Relaxed point defects in InSe (P-6m2)

Each is one defect in a periodic cell, named by the atoms that it adds and removes. Nearby atoms may have rearranged, and its site needn't be the most stable one. Unless it was free, the lattice is the bulk crystal's, which may come from another functional.

Ga in place of one Se atom (GaIn28Se27, charge -3), loosely relaxed in r2SCAN+rVV10:
56
Lattice="8.0379 6.961 0 -2.0095 10.4416 0 0 0 16.8363" pbc="T T T"
In 4.022 6.942 1.292
In 4.011 13.855 1.349
In 0 6.94 1.357
In 6.054 10.425 1.352
In 1.72 10.551 1.62
In 2.034 3.119 1.661
In -1.743 10.614 1.666
Se -0.003 4.648 2.611
Se 4.089 4.667 2.584
Se 2.029 8.005 2.602
Se 5.943 8.12 2.604
Se 4.062 11.545 2.602
Se 5.995 14.998 2.579
Ga 0.024 11.543 3.415
Se 0.009 0.057 5.625
Se 1.969 10.494 5.633
Se 1.995 3.514 5.665
Se -0.022 7.007 5.727
Se 4.016 6.964 5.735
Se 5.996 10.467 5.738
Se 4.015 13.969 5.737
In -0.016 9.344 6.946
In -0.012 2.353 6.953
In 1.992 5.821 6.993
In 6.06 5.883 7.011
In 3.95 9.297 6.988
In 1.992 12.802 6.951
In 6.012 12.794 6.988
In 0.011 2.343 9.747
In -0.001 9.332 9.739
In 2.013 12.797 9.748
In 5.99 5.822 9.808
In 2.044 5.859 9.79
In 4.065 9.287 9.782
In 6.025 12.793 9.775
Se 0.009 0.028 11.036
Se 2.013 3.502 11.03
Se -0.009 7.011 11.024
Se 2.017 10.469 11.012
Se 4.017 7.003 11.137
Se 6.071 10.477 11.054
Se 4.013 13.917 11.072
Se 0.027 4.591 14.147
Se 1.993 8.103 14.123
Se 6.064 8.081 14.138
Se 4.001 11.552 14.131
Se 3.991 4.569 14.162
Se 6.029 15.091 14.183
Se -0.001 11.571 14.264
In 0.002 6.924 15.408
In 4.016 6.936 15.356
In 6.024 10.419 15.396
In 4.022 13.88 15.404
In 1.998 3.458 15.643
In 8.03 6.959 15.646
In 2.019 10.401 15.604

Ga in place of one Se atom (GaIn28Se27, charge -1), loosely relaxed in r2SCAN+rVV10:
56
Lattice="8.0379 6.961 0 -2.0095 10.4416 0 0 0 16.8363" pbc="T T T"
In 4.028 6.74 1.334
In -0.099 6.815 1.349
In -1.619 10.556 1.312
In 5.765 10.274 1.4
In 3.904 13.798 1.378
In 1.479 10.134 1.469
In 1.582 3.063 1.592
Se 6.122 7.904 2.539
Se 5.955 15.063 2.526
Se 3.802 4.406 2.556
Se 2.012 7.804 2.629
Se 3.652 11.429 2.557
Se -0.34 4.586 2.676
Ga 0.226 11.587 3.601
Se 0.173 0.175 5.679
Se 0.089 7.114 5.735
Se 4.137 7.098 5.713
Se 6.122 10.564 5.746
Se 4.118 14.047 5.703
Se 2.107 3.646 5.753
Se 2.147 10.562 5.799
In 6.154 5.945 6.949
In 0.104 2.482 7.018
In 2.115 5.984 7.011
In 0.113 9.417 7.031
In 2.121 12.926 7.02
In 6.123 12.902 6.997
In 4.163 9.384 7.056
In 0.091 2.457 9.803
In 2.112 5.949 9.799
In 6.136 5.946 9.754
In 0.089 9.421 9.809
In 4.13 9.401 9.828
In 2.098 12.906 9.802
In 6.117 12.898 9.782
Se 4.112 14.07 11.045
Se 0.083 0.13 11.063
Se 2.094 3.619 11.061
Se 0.083 7.089 11.056
Se 4.134 7.069 11.074
Se 2.104 10.572 11.058
Se 6.128 10.585 11.073
Se 1.938 7.99 14.134
Se 5.956 8.017 14.135
Se -0.028 11.549 14.121
Se 5.939 14.964 14.149
Se -0.111 4.497 14.171
Se 3.895 4.487 14.199
Se 3.896 11.475 14.18
In -0.076 6.836 15.402
In 3.955 6.839 15.398
In 5.903 10.33 15.446
In 3.931 13.811 15.436
In 6.004 17.332 15.388
In 1.883 10.309 15.5
In 1.873 3.376 15.597

Ga in place of one Se atom (GaIn28Se27, charge +1), relaxed in r2SCAN+rVV10:
56
Lattice="8.0379 6.961 0 -2.0095 10.4416 0 0 0 16.8363" pbc="T T T"
In 1.917 3.202 1.303
In 4.037 7.012 1.34
In -1.729 10.452 1.331
In 1.508 10.506 1.302
In 4.036 13.944 1.3
In 0.019 6.86 1.425
In 5.983 10.335 1.356
Se 3.802 11.532 2.447
Se 3.925 4.581 2.506
Se -0.014 4.478 2.645
Se 6.183 8.008 2.597
Se 2 8.18 2.591
Se 6.038 15.077 2.635
Ga 1.632 12.551 3.878
Se -0.053 6.996 5.71
Se 3.971 7.004 5.68
Se 8.01 6.994 5.719
Se 6.001 10.464 5.705
Se 3.922 13.901 5.753
Se 2.001 3.506 5.86
Se 1.966 10.5 5.865
In -0.075 2.331 7.037
In 5.967 5.836 6.962
In 1.971 5.918 7.023
In -0.092 9.284 7.041
In 4.042 9.286 7.022
In 5.996 12.776 6.996
In 1.992 12.817 7.228
In -0.043 2.367 9.821
In 5.991 5.836 9.76
In 1.986 5.869 9.811
In -0.045 9.314 9.821
In 4.01 9.315 9.812
In 5.995 12.806 9.791
In 1.988 12.811 9.983
Se 1.941 3.554 11.098
Se -0.039 6.989 11.073
Se 4.01 6.99 11.071
Se 7.982 6.99 11.051
Se 1.985 10.427 11.09
Se 5.992 10.494 11.08
Se 4.035 13.995 11.106
Se -0.04 11.508 13.978
Se 6.012 8.045 14.127
Se 3.985 11.529 14.143
Se 6.054 14.998 14.135
Se -0.038 4.563 14.168
Se 3.992 4.573 14.153
Se 1.972 8.026 14.156
In 1.979 3.324 15.31
In 4.004 6.909 15.398
In -1.993 10.385 15.361
In 1.933 10.39 15.36
In 5.983 10.361 15.405
In 4.026 13.87 15.368
In -0.013 6.877 15.467

Ga in place of one Se atom (GaIn28Se27, charge +3), relaxed in r2SCAN+rVV10:
56
Lattice="8.0379 6.961 0 -2.0095 10.4416 0 0 0 16.8363" pbc="T T T"
In -1.974 10.432 1.123
In 1.986 3.543 1.479
In 4.084 6.901 1.5
In 0.093 7.024 1.511
In 2.105 10.401 1.484
In 6.095 10.489 1.495
In 4.039 13.928 1.509
Se 6.227 8.059 2.722
Se -0.07 11.538 2.671
Se 6.084 15.244 2.746
Se 4.029 4.598 2.784
Se 0.015 4.701 2.794
Se 2.126 8.115 2.797
Se 4.067 11.603 2.787
Ga -1.866 10.553 4.436
Se 1.973 3.446 5.668
Se 4.059 6.932 5.7
Se -0.042 7.01 5.691
Se 5.979 10.417 5.683
Se 1.954 10.462 5.688
Se 4.001 13.987 5.695
In 1.97 5.8 6.949
In -0.042 2.441 7.018
In 0.05 9.264 7.042
In 3.978 9.262 6.984
In 1.977 12.765 6.982
In 5.993 12.779 6.972
In 5.735 5.64 7.222
In 1.968 5.799 9.748
In -0.053 2.286 9.841
In 3.961 9.264 9.767
In 1.975 12.768 9.77
In 5.971 12.76 9.757
In -0.081 9.296 9.864
In 5.962 5.787 10.013
Se 1.962 3.48 11.014
Se -0.046 6.94 11.011
Se 1.964 10.441 11.027
Se 5.971 10.436 11.017
Se 3.908 6.974 11.099
Se 7.993 6.969 11.134
Se 3.976 13.852 11.105
Se 5.995 8.152 14.169
Se 0.098 11.635 14.174
Se 6.067 14.99 14.17
Se 0.034 4.645 14.281
Se 4.071 4.629 14.3
Se 2.046 8.108 14.297
Se 4.063 11.594 14.303
In -1.978 10.432 15.205
In 2.038 3.472 15.519
In 0.024 6.975 15.544
In 4.076 6.963 15.535
In 2.032 10.446 15.524
In 6.074 10.422 15.53
In 4.082 13.927 15.546

Ga in place of one Se atom (GaIn28Se27, charge -2, atomic moments summing to 0.6 μB), relaxed in r2SCAN+rVV10:
56
Lattice="8.0379 6.961 0 -2.0095 10.4416 0 0 0 16.8363" pbc="T T T"
In 4.018 6.804 1.324
In -0.071 6.84 1.359
In 5.899 10.321 1.382
In -1.695 10.543 1.45
In 3.948 13.782 1.377
In 1.774 3.075 1.614
In 1.61 10.286 1.566
Se 3.939 4.499 2.574
Se 2.005 7.851 2.626
Se 6.025 7.972 2.569
Se 3.877 11.448 2.606
Se 5.958 14.997 2.558
Se -0.182 4.585 2.656
Ga 0.063 11.514 3.43
Se 0.132 0.164 5.612
Se 2.079 3.652 5.737
Se 0.054 7.104 5.732
Se 4.095 7.081 5.736
Se 6.084 10.561 5.739
Se 4.08 14.053 5.712
Se 2.111 10.565 5.754
In 0.076 2.453 6.968
In 2.077 5.968 7.015
In 6.151 5.967 6.972
In 0.069 9.436 6.978
In 4.104 9.387 7.036
In 2.084 12.919 6.993
In 6.081 12.902 6.983
In 0.054 2.422 9.761
In 2.077 5.94 9.799
In 6.064 5.904 9.776
In 0.04 9.418 9.768
In 4.093 9.383 9.816
In 2.072 12.892 9.783
In 6.072 12.883 9.775
Se 2.053 3.589 11.035
Se 0.037 7.088 11.035
Se 2.056 10.554 11.037
Se 0.044 0.108 11.052
Se 4.076 7.068 11.102
Se 6.107 10.559 11.054
Se 4.074 14.021 11.078
Se 1.947 8.008 14.139
Se 5.985 8.013 14.133
Se -0.052 4.5 14.155
Se 3.932 4.492 14.178
Se -0.025 11.512 14.201
Se 3.933 11.463 14.165
Se 5.966 14.968 14.162
In -0.053 6.832 15.408
In 3.967 6.85 15.385
In 5.957 10.336 15.428
In 3.954 13.799 15.43
In 5.984 17.311 15.498
In 1.926 3.375 15.61
In 1.939 10.312 15.57

Ga in place of one Se atom (GaIn28Se27, atomic moments summing to 0.6 μB), loosely relaxed in r2SCAN+rVV10:
56
Lattice="8.0379 6.961 0 -2.0095 10.4416 0 0 0 16.8363" pbc="T T T"
In 4.139 7.008 1.312
In 1.463 10.338 1.338
In 4.026 13.903 1.3
In 1.829 3.112 1.418
In 0.05 6.839 1.398
In -1.567 10.429 1.364
In 5.961 10.359 1.352
Se 3.936 4.605 2.457
Se 3.722 11.496 2.456
Se 2.084 8.041 2.604
Se 6.278 8.017 2.557
Se 6.045 15.019 2.601
Se -0.102 4.548 2.671
Ga 1.491 12.591 3.722
Se -0.056 6.997 5.726
Se 3.979 6.991 5.702
Se 8.007 6.989 5.731
Se 5.98 10.458 5.721
Se 3.933 13.907 5.747
Se 1.953 10.477 5.821
Se 1.984 3.503 5.853
In -0.089 2.33 7.04
In 5.975 5.822 6.979
In 1.966 5.907 7.027
In -0.079 9.29 7.046
In 4.007 9.286 7.026
In 5.985 12.778 7.002
In 1.988 12.789 7.167
In -0.045 2.359 9.827
In 5.991 5.835 9.776
In 1.982 5.862 9.814
In -0.041 9.317 9.826
In 3.997 9.316 9.816
In 5.992 12.802 9.799
In 1.98 12.8 9.934
Se 1.949 3.544 11.089
Se -0.04 6.989 11.074
Se 4.003 6.989 11.075
Se 7.986 6.985 11.066
Se 1.981 10.437 11.099
Se 5.989 10.487 11.083
Se 4.014 13.981 11.098
Se -0.02 11.578 14.031
Se -0.042 4.599 14.132
Se 1.988 8.057 14.132
Se 6.044 8.085 14.122
Se 3.981 11.557 14.13
Se 6.059 15.038 14.142
Se 3.989 4.599 14.161
In 1.957 3.411 15.422
In 0.004 6.899 15.441
In 4.028 6.947 15.373
In -1.971 10.427 15.404
In 1.944 10.414 15.396
In 5.988 10.409 15.391
In 4.027 13.895 15.366

Ga in place of one Se atom (GaIn28Se27, charge +2, atomic moments summing to 0.6 μB), relaxed in r2SCAN+rVV10:
56
Lattice="8.0379 6.961 0 -2.0095 10.4416 0 0 0 16.8363" pbc="T T T"
In -1.97 10.425 1.096
In 2.002 3.537 1.447
In 2.116 10.393 1.444
In 4.051 6.893 1.458
In 0.099 6.992 1.472
In 6.085 10.503 1.468
In 4.014 13.901 1.472
Se 6.183 8.063 2.633
Se -0.037 11.541 2.592
Se 6.071 15.189 2.655
Se 4.029 4.598 2.766
Se 0.025 4.682 2.773
Se 2.109 8.11 2.772
Se 4.058 11.594 2.778
Ga -1.907 10.513 4.366
Se 1.889 3.389 5.756
Se 4.095 6.905 5.771
Se -0.034 7.075 5.781
Se 5.99 10.356 5.759
Se 1.852 10.482 5.771
Se 4.027 14.048 5.766
In 1.977 5.769 6.974
In 3.904 9.264 6.983
In 6.014 12.743 6.974
In 1.983 12.83 7.004
In -0.091 2.137 7.089
In -0.157 9.369 7.137
In 6.072 5.852 7.187
In 1.977 5.799 9.763
In 3.949 9.286 9.77
In 1.981 12.795 9.789
In 5.983 12.756 9.762
In -0.045 2.305 9.921
In 6.007 5.822 9.995
In -0.076 9.317 9.96
Se -0.038 6.928 11.044
Se 1.987 3.503 11.072
Se 3.929 6.985 11.085
Se 5.948 10.448 11.057
Se 1.987 10.478 11.075
Se 3.997 13.884 11.097
Se 7.994 6.985 11.241
Se 0.042 4.637 14.24
Se 4.069 4.624 14.238
Se 2.044 8.103 14.236
Se 5.992 8.156 14.166
Se 0.108 11.63 14.163
Se 4.068 11.59 14.247
Se 6.064 14.981 14.158
In -1.974 10.428 15.183
In 2.047 3.48 15.49
In 4.057 6.948 15.495
In 0.038 6.965 15.507
In 2.056 10.431 15.486
In 6.075 10.44 15.504
In 4.061 13.915 15.509
